Relaxed surfaces of ScNiCo2B (P4/mmm)

Miller indices refer to the conventional cell with roughly a = 3.8 Å, c = 3.8 Å. A slab's termination, or an adsorbate's site, needn't be the most stable one. Unless it was free, the lattice is the bulk crystal's, which may come from another functional.

A (001) slab (2 B, 4 Co, 2 Ni and 2 Sc atoms), relaxed in RPBE with the first 5 atoms held:
10
Lattice="3.9011 0 0 0 3.9011 0 0 0 20.7369" pbc="T T F"
Ni 1.951 1.951 6.249
Sc 0 0 6.359
Co 1.951 0 8.146
Co 0 1.951 8.146
B 1.951 1.951 8.146
Sc 0 0 10.105
Ni 1.951 1.951 10.128
Co 1.951 0 11.887
Co 0 1.951 11.887
B 1.951 1.951 12.215

A (001) slab (2 B, 4 Co, 2 Ni and 2 Sc atoms), relaxed in RPBE with the first 5 atoms held:
10
Lattice="3.9011 0 0 0 3.9011 0 0 0 20.7369" pbc="T T F"
B 1.951 1.951 6.051
Co 1.951 0 6.376
Co 0 1.951 6.376
Sc 0 0 8.146
Ni 1.951 1.951 8.146
B 1.951 1.951 10.074
Co 1.951 0 10.202
Co 0 1.951 10.202
Sc 0 0 11.976
Ni 1.951 1.951 11.994

A (001) slab with N added as an adsorbate (4 B, 8 Co, 1 N, 4 Ni and 4 Sc atoms), relaxed in RPBE with the first 10 atoms held:
21
Lattice="3.9011 3.9011 0 -3.9011 3.9011 0 0 0 20.7369" pbc="T T F"
B -1.951 1.951 6.051
B 1.951 1.951 6.051
Co 0 1.951 6.376
Co -1.951 3.901 6.376
Co 1.951 3.901 6.376
Co 0 5.852 6.376
Sc 0 0 8.146
Ni -1.951 1.951 8.146
Ni 1.951 1.951 8.146
Sc 0 3.901 8.146
B -1.941 1.951 10.061
B 1.941 1.951 10.061
Co -1.951 3.901 10.184
Co 1.951 3.901 10.184
Co 0 5.852 10.231
Co 0 1.951 10.262
Ni -1.832 5.852 11.968
Ni 1.832 5.852 11.968
Sc 0 0.11 12.155
Sc 0 3.791 12.155
N 0 5.852 12.542

A (001) slab with N added as an adsorbate (4 B, 8 Co, 1 N, 4 Ni and 4 Sc atoms), relaxed in RPBE with the first 10 atoms held:
21
Lattice="3.9011 3.9011 0 -3.9011 3.9011 0 0 0 20.7369" pbc="T T F"
Ni -1.951 1.951 6.249
Ni 1.951 1.951 6.249
Sc 0 0 6.359
Sc 0 3.901 6.359
B -1.951 1.951 8.146
Co 0 1.951 8.146
B 1.951 1.951 8.146
Co -1.951 3.901 8.146
Co 1.951 3.901 8.146
Co 0 5.852 8.146
Sc 0 0 9.931
Ni -1.95 1.95 10.144
Ni 1.951 1.951 10.144
Sc 0 3.901 10.077
Co 0 1.787 12.022
Co -2.115 3.901 12.023
Co 2.114 3.901 12.023
Co 0 6.016 12.022
B -1.951 1.95 12.209
B 1.95 1.951 12.209
N 0 0 12.268
